Relaxed structures from a DFT study of F on O's site in amorphous Ga-Zn oxide (Ga:Zn = 2:1)

They can include metastable forms and reference structures, such as a clean host or a free molecule. Learned potentials proposed many of the starting structures, and made any amorphous part.

A periodic cell (FGa48O95Zn24, charge +1), relaxed in r2SCAN:
168
Lattice="12.7739 0 0 0 12.7739 0 0 0 12.7739" pbc="T T T"
Ga 8.943 1.659 0.122
Ga 0.865 4.581 0.076
F 5.079 10.13 0.129
O 2.592 11.54 0.302
O 7.102 4.899 0.356
Ga 4.317 12.16 0.507
Ga 3.59 5.558 0.556
Ga 9.071 11.487 0.56
Ga 4.164 8.527 0.739
Zn 3.43 2.893 1.013
O 10.766 7.861 0.998
Ga 1.877 9.976 0.982
O 0.014 9.99 1.089
O 9.851 0.265 1.226
Zn 1.607 0.142 1.298
O 12.672 0.974 1.281
O 3.31 1.054 1.257
Ga 11.532 6.21 1.287
Ga 7.088 9.04 1.262
O 2.204 4.501 1.438
O 7.828 2.409 1.491
O 7.693 10.729 1.471
Ga 6.444 3.753 1.732
O 12.568 3.987 1.763
Zn 8.349 5.861 1.757
O 10.105 5.131 1.897
O 8.187 7.769 2.087
O 5.552 8.437 2.07
O 5.182 12.23 2.095
O 2.968 8.944 2.243
Ga 11.241 0.697 2.368
O 4.221 5.922 2.365
O 4.964 2.973 2.464
Ga 9.81 8.433 2.522
O 10.355 10.157 2.474
O 12.72 6.53 2.64
O 1.276 11.481 2.702
Ga 11.068 3.846 2.846
Ga 12.266 10.625 2.809
Zn 4.43 1.095 3.046
O 6.976 5.117 2.956
Ga 8.48 1.769 3.14
O 10.327 2.175 3.073
Ga 1.038 4.639 3.072
Zn 2.983 7.227 3.23
Ga 6.501 11.892 3.302
Zn 6.003 6.909 3.387
O 8.166 12.743 3.489
Zn 4.016 4.386 3.609
Zn 4.567 9.512 3.609
O 11.459 12.162 3.596
O 2.278 3.386 3.807
Zn 9.575 11.424 3.808
O 10.267 7.434 4.05
Ga 12.146 7.423 4.13
O 12.683 9.254 4.063
O 6.267 10.293 4.086
O 1.901 5.971 4.164
Ga 2.111 11.894 4.245
O 12.074 4.264 4.34
O 5.581 0.324 4.55
O 7.668 2.559 4.537
O 2.866 0.769 4.593
O 4.46 7.616 4.59
O 3.403 10.67 4.72
Zn 7.141 4.39 4.777
O 7.316 7.537 4.865
O 5.166 4.512 5.234
Ga 2.002 2.367 5.262
Ga 8.945 6.903 5.345
Zn 7.41 9.429 5.282
O 9.111 10.383 5.347
Zn 7.102 1.02 5.559
O 0.816 11.618 5.574
O 8.741 5.093 5.689
O 0.289 1.822 5.775
Ga 0.249 9.834 5.79
Ga 1.286 5.925 5.875
O 12.615 7.098 5.882
Zn 4.314 0.388 6.079
Ga 12.031 3.506 6.05
Ga 4.339 7.134 6.324
O 10.32 2.669 6.44
Ga 12.738 0.179 6.509
O 1.011 4.244 6.482
Ga 3.257 10.323 6.495
Ga 4.924 3.295 6.564
O 3.209 2.61 6.682
O 1.731 9.309 6.711
Ga 10.202 10.871 6.72
O 10.952 12.575 6.68
O 8.275 0.096 6.763
O 2.649 6.606 6.948
O 9.487 7.731 6.921
O 11.595 9.711 6.856
O 5.714 1.606 6.956
Ga 9.41 4.24 7.208
O 4.163 8.885 7.189
Ga 9.692 1.136 7.253
O 11.254 4.766 7.424
Zn 11.436 7.756 7.441
O 6.925 9.656 7.436
O 3.427 11.935 7.36
O 5.671 6.877 7.701
Zn 2.179 3.615 8.034
O 5.939 3.91 7.955
Ga 8.523 8.819 7.995
Ga 1.973 8.033 8.051
Zn 7.562 11.629 8.085
O 8.432 2.621 8.285
Ga 5.583 8.682 8.301
O 9.266 10.493 8.32
O 0.526 12.695 8.276
O 8.406 5.364 8.487
Ga 6.574 2.06 8.611
Ga 6.543 5.481 8.566
O 0.239 8.156 8.703
O 0.561 2.89 8.819
Ga 2.254 12.117 8.83
Ga 12.178 4.276 8.974
O 10.3 0.935 9.104
O 6.832 0.219 9.26
O 10.709 7.155 9.367
Ga 11.881 0.026 9.545
O 3.171 4.476 9.474
O 2.102 10.424 9.541
O 2.8 7.537 9.615
O 7.947 7.978 9.571
Ga 9.52 2.456 9.822
O 0.423 5.637 9.779
Ga 9.127 6.46 9.8
Zn 0.239 9.899 9.808
O 11.517 11.061 9.828
O 2.72 0.785 9.853
O 10.754 3.78 10.032
O 5.261 9.117 10.027
O 5.601 2.415 10.158
Ga 2.277 5.874 10.236
Ga 12.315 7.197 10.23
Zn 1.275 1.975 10.348
Zn 9.733 10.688 10.358
Zn 4.437 0.986 10.485
O 6.334 5.312 10.467
O 7.717 10.722 10.585
Zn 4.621 3.989 10.651
Zn 3.242 9.184 10.652
Ga 6.935 9.101 10.807
O 12.578 0.765 11.036
Ga 6.943 12.384 11.006
O 8.322 2.661 11.248
O 12.435 8.64 11.324
Ga 7.65 4.352 11.434
O 9.061 5.564 11.396
O 5.265 12.59 11.745
Zn 10.635 4.428 11.891
O 0.844 2.961 12.007
O 2.125 5.741 12.039
O 8.333 0.059 12.104
Zn 6.258 6.495 12.198
O 7.152 8.214 12.348
O 10.085 10.352 12.28
O 12.081 5.62 12.4
O 2.661 8.918 12.438
Ga 12.233 1.828 12.49
O 4.446 4.041 12.589
O 4.505 6.985 12.561
O 10.566 2.599 12.658
Ga 11.49 9.251 12.763

A periodic cell (FGa48O95Zn24, charge +1), relaxed in HSE06:
168
Lattice="12.7739 0 0 0 12.7739 0 0 0 12.7739" pbc="T T T"
Ga 11.501 9.252 0
Ga 8.944 1.653 0.115
Ga 0.861 4.564 0.096
F 5.088 10.12 0.144
O 7.099 4.885 0.348
O 2.609 11.525 0.331
Ga 9.07 11.486 0.546
Ga 4.323 12.166 0.514
Ga 3.581 5.543 0.555
Ga 4.175 8.517 0.744
Zn 3.444 2.883 0.993
O 10.777 7.857 0.994
Ga 1.891 9.958 0.981
O 0.033 9.98 1.098
O 9.841 0.261 1.224
Ga 7.095 9.021 1.249
Zn 1.61 0.128 1.308
O 3.312 1.046 1.255
O 12.666 0.951 1.263
Ga 11.531 6.206 1.298
O 2.207 4.482 1.443
O 7.84 2.401 1.488
O 7.722 10.695 1.453
Ga 6.467 3.743 1.732
O 12.582 3.97 1.79
Zn 8.359 5.848 1.751
O 10.116 5.124 1.915
O 8.203 7.757 2.064
O 5.564 8.424 2.069
O 5.227 12.265 2.075
O 2.979 8.934 2.241
Ga 11.242 0.688 2.353
O 4.979 2.968 2.437
O 4.214 5.908 2.362
Ga 9.817 8.423 2.513
O 10.378 10.136 2.486
O 12.708 6.532 2.647
O 1.274 11.488 2.72
Ga 12.277 10.619 2.815
Ga 11.079 3.839 2.859
O 6.985 5.109 2.947
Zn 4.447 1.099 3.034
Ga 8.498 1.747 3.126
O 10.338 2.166 3.058
Ga 1.049 4.625 3.082
Zn 2.992 7.207 3.232
Ga 6.493 11.901 3.321
Zn 6.012 6.909 3.388
O 8.165 12.73 3.48
Zn 4.036 4.367 3.598
Zn 4.558 9.502 3.617
O 11.457 12.156 3.578
O 2.287 3.391 3.83
Zn 9.58 11.412 3.795
O 10.268 7.439 4.049
Ga 12.146 7.43 4.13
O 12.696 9.254 4.072
O 6.251 10.3 4.086
O 1.878 5.975 4.162
Ga 2.107 11.897 4.26
O 12.074 4.254 4.354
O 7.698 2.545 4.52
O 5.579 0.329 4.555
O 2.863 0.768 4.606
O 4.458 7.606 4.597
O 3.392 10.672 4.734
Zn 7.163 4.37 4.762
O 7.329 7.548 4.85
O 5.193 4.461 5.213
Ga 2.008 2.363 5.273
Ga 8.947 6.908 5.339
Zn 7.407 9.44 5.274
O 9.1 10.405 5.353
Zn 7.102 1.035 5.557
O 0.81 11.624 5.582
O 8.744 5.103 5.691
O 0.297 1.83 5.795
Ga 0.253 9.84 5.794
Ga 1.276 5.93 5.872
O 12.61 7.102 5.879
Zn 4.311 0.394 6.085
Ga 12.034 3.511 6.061
Ga 4.32 7.168 6.336
Ga 12.734 0.185 6.513
O 10.322 2.679 6.458
O 1.003 4.261 6.496
Ga 3.25 10.333 6.506
Ga 4.927 3.292 6.567
O 3.209 2.627 6.687
O 1.727 9.327 6.732
Ga 10.196 10.881 6.719
O 10.95 12.582 6.684
O 8.274 0.118 6.772
O 11.585 9.72 6.833
O 2.633 6.633 6.938
O 9.474 7.744 6.912
O 5.715 1.609 6.96
Ga 9.415 4.253 7.206
O 4.174 8.905 7.185
Ga 9.695 1.144 7.256
O 11.254 4.766 7.433
Zn 11.42 7.773 7.423
O 6.926 9.657 7.437
O 3.421 11.94 7.368
O 5.658 6.883 7.698
Zn 2.177 3.633 8.037
O 5.925 3.917 7.957
Ga 8.521 8.826 7.995
Ga 1.943 8.032 8.053
Zn 7.564 11.638 8.08
O 8.422 2.627 8.294
Ga 5.588 8.687 8.297
O 9.262 10.495 8.317
O 0.522 12.709 8.276
O 8.398 5.373 8.476
Ga 6.574 2.057 8.612
Ga 6.538 5.483 8.555
O 0.215 8.177 8.693
O 0.568 2.916 8.839
Ga 2.246 12.129 8.834
Ga 12.176 4.288 8.982
O 10.302 0.951 9.1
O 6.821 0.21 9.268
O 10.685 7.175 9.365
Ga 11.875 0.036 9.538
O 3.156 4.51 9.478
O 2.763 7.547 9.617
O 7.939 7.981 9.561
O 2.093 10.446 9.557
Ga 9.515 2.464 9.818
O 0.4 5.661 9.788
Ga 9.114 6.462 9.794
Zn 0.236 9.916 9.824
O 11.512 11.075 9.818
O 2.72 0.784 9.86
O 10.748 3.783 10.024
O 5.266 9.117 10.017
O 5.587 2.41 10.14
Ga 12.294 7.224 10.204
Ga 2.253 5.886 10.257
Zn 1.271 1.974 10.352
Zn 9.74 10.683 10.364
Zn 4.448 0.965 10.477
O 6.341 5.307 10.456
Zn 4.618 3.992 10.627
Zn 3.238 9.193 10.646
O 7.721 10.712 10.6
Ga 6.933 9.096 10.802
O 12.574 0.767 11.026
Ga 6.943 12.372 11.009
O 8.323 2.663 11.245
O 12.426 8.642 11.322
Ga 7.648 4.35 11.428
O 9.057 5.556 11.381
O 5.266 12.576 11.746
Zn 10.635 4.421 11.884
O 0.84 2.952 12.02
O 8.331 0.058 12.1
O 2.108 5.735 12.055
Zn 6.241 6.48 12.187
O 7.135 8.2 12.335
O 10.11 10.363 12.285
O 12.077 5.588 12.432
O 2.679 8.916 12.44
Ga 12.231 1.817 12.484
O 10.566 2.582 12.638
O 4.427 4.04 12.563
O 4.497 6.971 12.576

A periodic cell (FGa48O95Zn24, charge -1), relaxed in r2SCAN:
168
Lattice="12.7739 0 0 0 12.7739 0 0 0 12.7739" pbc="T T T"
Ga 8.919 1.674 0.102
O 4.737 4.035 0.106
O 3.343 1.144 0.225
Ga 0.898 4.444 0.196
O 7.171 5.021 0.34
F 4.968 10.157 0.316
O 2.679 11.488 0.504
Ga 9.107 11.459 0.522
Ga 4.419 12.112 0.493
Ga 3.627 5.494 0.713
Ga 4.096 8.492 0.816
Zn 1.668 0.253 0.859
O 10.907 7.889 0.971
Zn 3.494 2.776 1.121
Ga 7.049 9.031 1.055
O 12.759 10.072 1.078
O 9.932 0.249 1.165
O 12.74 0.942 1.252
Ga 11.565 6.219 1.295
O 7.647 10.723 1.332
O 7.769 2.443 1.422
Ga 1.87 10.044 1.36
Ga 6.271 3.787 1.546
O 2.292 4.348 1.537
O 8.259 7.76 1.731
Zn 8.354 5.819 1.775
O 12.659 3.864 1.854
O 10.154 5.137 1.951
O 5.606 8.338 1.994
O 5.144 12.494 2.128
Ga 11.278 0.695 2.338
Ga 9.79 8.441 2.396
O 10.286 10.185 2.402
O 4.922 2.856 2.539
O 4.237 5.887 2.521
O 3.063 8.923 2.456
O 0.018 6.46 2.635
Ga 12.192 10.626 2.791
O 1.288 11.309 2.76
Ga 11.11 3.831 2.866
O 6.924 5.022 2.887
Ga 8.459 1.796 3.05
O 10.332 2.168 3.027
Ga 1.061 4.612 3.191
Zn 6.01 6.867 3.327
Ga 6.49 11.904 3.257
O 8.148 12.76 3.341
Zn 4.571 1.144 3.424
Zn 3.064 7.22 3.442
O 11.447 12.169 3.575
Zn 4.059 4.326 3.733
Zn 4.621 9.464 3.706
Zn 9.535 11.454 3.736
O 10.283 7.401 3.898
O 6.341 10.249 3.905
O 2.313 3.431 3.983
O 12.574 9.243 4.05
Ga 12.145 7.391 4.074
Ga 2.163 11.855 4.247
O 2.83 0.779 4.314
O 1.91 5.983 4.258
O 12.133 4.26 4.366
O 7.746 2.532 4.52
O 7.47 7.497 4.521
O 5.668 0.168 4.738
Zn 7.182 4.357 4.723
O 4.536 7.661 4.767
O 3.496 10.702 4.8
Ga 8.994 6.873 5.237
Zn 7.43 9.377 5.169
O 9.167 10.362 5.24
Ga 2.146 2.216 5.299
O 5.277 4.27 5.263
O 0.808 11.62 5.523
Zn 7.165 1.073 5.597
O 8.756 5.082 5.678
O 12.6 7.097 5.819
Ga 0.186 9.827 5.755
O 0.414 1.827 5.851
Ga 1.35 6.035 5.985
Ga 12.171 3.524 6.076
Ga 12.763 0.162 6.518
O 10.497 2.787 6.476
Ga 3.167 10.334 6.549
Ga 4.442 7.281 6.555
O 1.681 9.261 6.636
Zn 4.884 12.585 6.593
O 10.963 12.669 6.588
O 8.42 0.16 6.686
Ga 4.961 3.175 6.663
O 0.954 4.412 6.689
Ga 10.107 10.998 6.661
O 3.203 2.658 6.766
O 9.63 7.671 6.791
O 6.947 8.953 7.011
O 11.648 9.989 6.972
O 5.783 1.525 7.093
O 2.685 6.706 7.066
Ga 9.774 1.257 7.218
Ga 9.414 4.298 7.249
O 3.102 11.991 7.328
Zn 11.409 7.084 7.422
O 11.219 4.968 7.518
O 4.064 8.986 7.48
O 5.557 6.699 7.811
Ga 8.543 8.713 7.834
O 5.77 11.324 7.762
Zn 2.209 3.661 8.117
O 5.927 3.797 8.117
Zn 7.568 11.879 8.088
O 8.543 2.759 8.178
Ga 2.07 8.153 8.162
O 9.08 10.498 8.153
Ga 5.683 9.55 8.285
O 0.396 12.64 8.32
O 8.387 5.448 8.528
O 0.205 8.032 8.503
Ga 6.516 5.447 8.59
Ga 6.462 2.069 8.809
O 0.565 2.904 8.844
Zn 12.553 9.952 8.78
Ga 2.121 12.053 8.902
Ga 12.186 4.3 9.006
O 10.3 0.976 9.067
O 7.324 0.55 9.43
O 10.798 7.055 9.394
O 1.723 10.297 9.401
O 3.215 4.485 9.598
O 8.286 8.159 9.607
Ga 11.756 12.735 9.586
Ga 9.471 2.466 9.778
Ga 9.157 6.532 9.834
O 11.336 10.994 9.787
O 0.439 5.612 9.869
O 2.529 7.613 9.885
O 2.578 0.632 10.012
O 10.785 3.719 10.05
Ga 12.423 7.262 10.145
Zn 1.176 1.898 10.343
O 5.369 2.295 10.309
Zn 9.575 10.541 10.296
Ga 2.273 5.847 10.352
Ga 6.77 9.137 10.412
O 6.339 5.282 10.514
O 7.68 10.761 10.596
Zn 4.679 4 10.79
Zn 4.108 1.064 11.043
Zn 1.903 9.165 11.013
Ga 6.976 12.431 11
O 12.473 0.675 11.082
O 8.308 2.721 11.223
O 12.643 8.612 11.328
O 9.16 5.612 11.413
Ga 7.738 4.444 11.462
O 5.29 12.413 11.673
Zn 10.706 4.436 11.861
O 0.77 2.899 12.006
O 2.211 5.535 12.146
O 6.88 8.35 12.074
O 8.329 0.077 12.154
Zn 6.2 6.561 12.153
O 10.108 10.303 12.237
Ga 12.145 1.796 12.487
O 12.16 5.519 12.496
O 4.424 6.937 12.647
O 10.534 2.632 12.708
Ga 11.578 9.278 12.68
O 2.454 8.883 12.769

A periodic cell (FGa48O95Zn24, charge -1), relaxed in HSE06:
168
Lattice="12.7739 0 0 0 12.7739 0 0 0 12.7739" pbc="T T T"
O 2.473 8.885 0.001
Ga 8.918 1.679 0.09
O 4.744 4.04 0.118
Ga 0.903 4.435 0.189
O 3.33 1.129 0.288
O 7.181 5.012 0.328
F 4.976 10.148 0.323
O 2.69 11.475 0.528
Ga 9.099 11.464 0.498
Ga 4.426 12.085 0.521
Ga 3.63 5.488 0.723
Ga 4.104 8.485 0.827
Zn 1.662 0.228 0.896
O 10.916 7.891 0.962
Ga 7.059 9.013 1.042
O 9.924 0.244 1.148
Zn 3.511 2.785 1.131
O 12.77 10.067 1.088
O 12.727 0.93 1.237
Ga 11.581 6.228 1.294
O 7.671 10.694 1.314
O 7.777 2.438 1.418
Ga 1.878 10.028 1.366
Ga 6.288 3.788 1.543
O 2.298 4.35 1.535
O 8.273 7.748 1.711
O 12.683 3.857 1.832
Zn 8.372 5.806 1.76
O 10.178 5.138 1.948
O 5.619 8.332 1.988
O 5.173 12.479 2.134
Ga 11.269 0.682 2.316
Ga 9.795 8.432 2.382
O 10.304 10.165 2.418
O 4.949 2.85 2.535
O 4.244 5.877 2.527
O 3.071 8.911 2.462
O 0.016 6.465 2.639
Ga 11.133 3.816 2.827
Ga 12.199 10.617 2.795
O 1.299 11.303 2.766
O 6.941 5.019 2.877
Ga 8.471 1.783 3.039
O 10.342 2.163 3.006
Ga 1.083 4.592 3.18
Zn 6.026 6.872 3.325
Ga 6.507 11.901 3.275
O 8.159 12.752 3.322
Zn 4.603 1.131 3.407
Zn 3.074 7.2 3.453
O 11.454 12.165 3.554
Zn 4.094 4.314 3.735
Zn 4.617 9.456 3.728
Zn 9.549 11.444 3.731
O 10.285 7.407 3.891
O 6.335 10.249 3.909
O 2.343 3.416 3.974
Ga 12.142 7.398 4.067
O 12.582 9.244 4.055
O 2.869 0.751 4.308
O 12.179 4.216 4.318
O 1.9 5.966 4.255
Ga 2.17 11.839 4.254
O 7.779 2.522 4.514
O 7.486 7.507 4.512
O 5.697 0.173 4.738
Zn 7.227 4.349 4.711
O 4.531 7.655 4.777
O 3.497 10.698 4.83
Ga 9.005 6.889 5.237
Zn 7.432 9.381 5.172
Ga 2.206 2.189 5.279
O 5.321 4.247 5.261
O 9.15 10.401 5.259
O 0.815 11.607 5.524
Zn 7.17 1.093 5.617
O 8.787 5.1 5.675
O 0.482 1.779 5.822
O 12.585 7.104 5.811
Ga 0.177 9.822 5.759
Ga 12.258 3.433 5.99
Ga 1.32 6.035 5.971
Ga 12.763 0.141 6.517
O 10.605 2.823 6.47
Ga 4.423 7.279 6.562
Ga 3.146 10.323 6.571
Zn 4.873 12.558 6.563
O 10.962 12.699 6.578
O 8.437 0.214 6.709
O 3.213 2.705 6.748
Ga 4.979 3.187 6.668
O 0.91 4.422 6.687
O 1.664 9.26 6.653
Ga 10.098 11.032 6.673
O 9.616 7.704 6.786
O 2.657 6.71 7.049
O 6.928 8.941 7.011
O 11.644 10.026 6.968
O 5.728 1.507 7.101
Ga 9.798 1.321 7.217
Ga 9.467 4.345 7.245
O 3.096 11.976 7.346
Zn 11.386 7.116 7.442
O 4.059 8.978 7.483
O 11.173 5.076 7.621
O 5.781 11.329 7.745
O 5.532 6.617 7.771
Ga 8.524 8.731 7.833
O 8.677 2.814 8.114
Zn 2.206 3.685 8.103
O 9.061 10.514 8.148
Zn 7.569 11.919 8.085
O 5.944 3.748 8.151
Ga 2.042 8.133 8.16
Ga 5.676 9.566 8.274
O 0.38 12.644 8.32
O 8.373 5.477 8.533
O 0.186 8.037 8.504
Ga 6.517 5.421 8.594
O 0.573 2.93 8.832
Zn 12.549 9.963 8.78
Ga 6.263 1.998 8.863
Ga 2.098 12.048 8.908
Ga 12.182 4.313 8.996
O 10.281 0.975 9.07
O 7.255 0.575 9.447
O 10.752 7.207 9.445
O 1.708 10.304 9.409
O 3.2 4.522 9.584
O 8.246 8.174 9.598
Ga 11.729 12.735 9.583
Ga 9.483 2.497 9.754
Ga 9.146 6.561 9.828
O 11.318 10.998 9.778
O 0.411 5.636 9.879
O 2.513 7.613 9.877
O 2.533 0.613 10.03
O 10.834 3.687 10.081
Ga 12.401 7.284 10.149
Zn 1.134 1.896 10.323
O 5.221 2.276 10.34
Zn 9.566 10.516 10.296
Ga 2.244 5.855 10.356
Ga 6.754 9.15 10.412
O 6.326 5.262 10.516
O 7.668 10.77 10.603
Zn 4.641 4.024 10.802
Zn 1.901 9.158 11.017
Ga 6.956 12.428 11.015
O 12.441 0.683 11.071
Zn 4.022 1.018 11.121
O 8.312 2.729 11.198
O 12.657 8.614 11.344
Ga 7.744 4.446 11.448
O 9.163 5.605 11.385
O 5.279 12.408 11.7
Zn 10.713 4.439 11.863
O 0.771 2.889 12.006
O 2.222 5.514 12.141
Zn 6.187 6.55 12.146
O 6.856 8.344 12.063
O 8.312 0.087 12.153
O 10.12 10.308 12.238
Ga 12.141 1.798 12.481
O 12.169 5.516 12.506
O 10.53 2.631 12.717
O 4.42 6.929 12.665
Ga 11.588 9.285 12.684

A periodic cell (Ga48O96Zn24), relaxed in r2SCAN:
168
Lattice="12.7739 0 0 0 12.7739 0 0 0 12.7739" pbc="T T T"
Ga 0.914 4.539 0.136
O 3.392 1.147 0.199
Ga 9.003 1.693 0.157
O 7.086 4.793 0.508
Ga 3.692 5.542 0.581
Ga 9.189 11.455 0.568
Ga 3.899 8.566 0.668
Ga 4.577 12.45 0.658
O 10.77 7.865 0.92
Zn 3.552 2.876 0.963
O 12.749 10.021 1.024
Zn 1.827 0.279 1.148
Ga 7.023 9.06 1.079
O 10.007 0.23 1.224
O 0.072 0.939 1.289
Ga 11.52 6.221 1.253
O 7.672 10.748 1.266
O 3.091 11.603 1.306
Ga 1.855 10.138 1.355
O 2.326 4.475 1.486
O 7.928 2.33 1.583
Zn 8.293 5.826 1.687
O 5.292 9.163 1.672
Ga 6.536 3.633 1.826
O 12.681 3.87 1.785
O 10.122 5.112 1.889
O 8.065 7.763 1.927
O 5.56 0.033 2.126
O 2.75 8.674 2.192
Ga 11.38 0.657 2.371
O 4.394 5.924 2.433
Ga 9.705 8.398 2.396
O 10.235 10.143 2.351
O 4.958 2.876 2.453
O 12.739 6.466 2.597
Ga 12.131 10.547 2.744
O 1.138 11.289 2.747
Ga 11.13 3.835 2.806
O 10.46 2.134 3.092
Ga 1.082 4.599 3.117
O 7.084 4.962 3.063
Ga 8.627 1.688 3.187
Zn 3.051 7.158 3.314
Ga 6.577 11.889 3.348
Zn 4.675 1.183 3.489
O 8.248 12.688 3.516
Zn 4.067 4.327 3.639
Zn 6.022 6.619 3.586
Zn 4.66 9.461 3.558
O 11.451 12.097 3.587
Zn 9.598 11.362 3.789
O 2.346 3.396 3.873
O 10.22 7.365 3.888
O 6.402 10.209 3.926
O 12.494 9.203 4.026
Ga 12.089 7.351 4.056
Ga 2.163 11.847 4.134
O 2.843 0.765 4.162
O 1.94 5.932 4.196
O 12.139 4.261 4.315
O 7.782 2.424 4.596
O 4.529 7.632 4.633
O 3.435 10.592 4.599
O 7.408 7.45 4.673
O 5.674 0.091 4.82
Zn 7.248 4.24 4.872
Ga 2.154 2.193 5.198
O 5.282 4.171 5.202
Zn 7.449 9.345 5.227
Ga 8.989 6.835 5.277
O 9.191 10.298 5.295
O 0.871 11.612 5.49
Zn 7.223 0.95 5.669
O 0.419 1.81 5.742
O 8.791 5.049 5.736
Ga 0.156 9.847 5.688
O 12.577 7.025 5.781
Ga 1.336 5.989 5.911
Ga 12.156 3.496 6.017
Ga 4.38 7.245 6.438
Ga 3.116 10.29 6.371
Ga 0.015 0.162 6.455
O 10.493 2.765 6.494
O 1.65 9.202 6.521
Ga 4.949 3.112 6.637
O 0.968 4.351 6.596
O 10.99 12.709 6.579
O 3.196 2.577 6.698
Ga 10.096 11.066 6.673
Zn 4.96 12.524 6.715
O 8.472 0.063 6.806
O 9.677 7.64 6.805
O 11.658 10.052 6.933
O 2.652 6.699 6.998
O 5.822 1.489 7.114
O 7.064 9.015 7.114
O 3.152 11.919 7.214
Ga 9.796 1.249 7.285
Ga 9.446 4.276 7.301
O 4.088 8.977 7.266
Zn 11.432 6.996 7.425
O 11.254 4.921 7.511
O 5.607 6.66 7.581
Ga 8.68 8.723 7.877
Zn 2.157 3.609 8.021
O 5.787 11.304 8.004
O 5.909 3.789 8.077
Ga 1.999 8.152 8.087
O 8.531 2.741 8.213
Ga 5.628 9.482 8.163
O 9.21 10.495 8.226
Zn 7.615 11.824 8.259
O 0.46 12.693 8.255
O 8.381 5.445 8.531
Ga 6.514 5.45 8.489
O 0.15 8.022 8.489
Zn 12.539 9.97 8.701
Ga 6.523 2.089 8.788
O 0.551 2.861 8.848
Ga 2.155 12.017 8.785
Ga 12.158 4.245 9.035
O 10.336 1.006 9.128
O 1.739 10.243 9.208
O 10.794 6.924 9.414
O 7.407 0.614 9.499
O 3.159 4.491 9.458
Ga 11.871 0.063 9.577
O 8.426 8.171 9.651
O 0.428 5.586 9.815
O 2.538 7.599 9.794
O 11.507 11.082 9.826
Ga 9.408 2.461 9.86
Ga 9.149 6.457 9.892
O 5.619 8.776 9.859
O 2.626 0.551 9.955
O 10.711 3.757 10.055
Ga 12.401 7.217 10.146
O 5.366 2.247 10.249
Zn 1.284 1.903 10.345
Ga 2.236 5.826 10.275
Zn 9.731 10.716 10.274
O 6.243 5.407 10.418
O 7.774 10.896 10.473
Zn 4.585 3.943 10.63
Ga 7.223 9.195 10.664
Zn 4.175 0.938 10.946
Zn 1.868 9.155 10.862
O 12.582 0.723 11.097
Zn 5.554 7.175 11.096
Ga 7.039 12.526 11.071
O 8.284 2.813 11.321
O 12.676 8.553 11.336
O 9.03 5.617 11.502
Ga 7.52 4.538 11.56
O 5.36 12.331 11.771
Zn 10.596 4.428 11.896
O 0.896 2.941 12.007
O 2.142 5.72 12.093
O 8.429 0.103 12.181
O 6.933 8.293 12.178
O 10.111 10.296 12.195
O 12.105 5.528 12.443
Ga 12.281 1.833 12.522
O 2.667 9.55 12.497
O 4.508 4.084 12.555
O 4.371 7.069 12.561
Ga 11.555 9.23 12.644
O 10.622 2.605 12.713
